Relaxed surfaces of NaCs2As3O9 (R3)

Miller indices refer to the conventional cell with roughly a = 7.7 Å, c = 16.7 Å. A slab's termination, or an adsorbate's site, needn't be the most stable one. Unless it was free, the lattice is the bulk crystal's, which may come from another functional.

A (01-12) slab (6 As, 4 Cs, 2 Na and 18 O atoms), relaxed in r2SCAN with the first 11 atoms held:
30
Lattice="7.1954 0 0 0 7.5877 0 0 0 26.558" pbc="T T F"
O 1.797 6.558 11.321
O 6.34 5.667 11.426
As 1.699 0.573 12.066
O 3.201 1.108 12.392
Na 5.274 0 12.678
O 0.472 0.662 13.155
O 3.977 5.744 13.403
Cs 0.262 3.794 13.764
O 4.171 3.281 14.413
As 3.828 4.995 14.84
O 5.145 0.736 14.925
O 0.37 1.792 8.024
Cs 3.269 0.598 8.39
O 0.187 6.988 9.178
As 7.113 1.163 9.453
O 1.167 4.463 9.786
O 5.641 1.368 10.166
As 0.455 5.775 10.432
O 1.237 1.509 10.608
Cs 3.91 3.822 11.085
As 4.36 1.985 15.626
O 2.408 5.081 15.667
O 5.254 5.295 15.847
Cs 0.593 7.515 16.237
O 2.955 1.897 16.475
O 5.677 2.704 16.608
As 5.581 4.323 17.342
Na 2.152 3.9 17.632
O 7.132 4.704 17.704
O 4.292 4.433 18.33
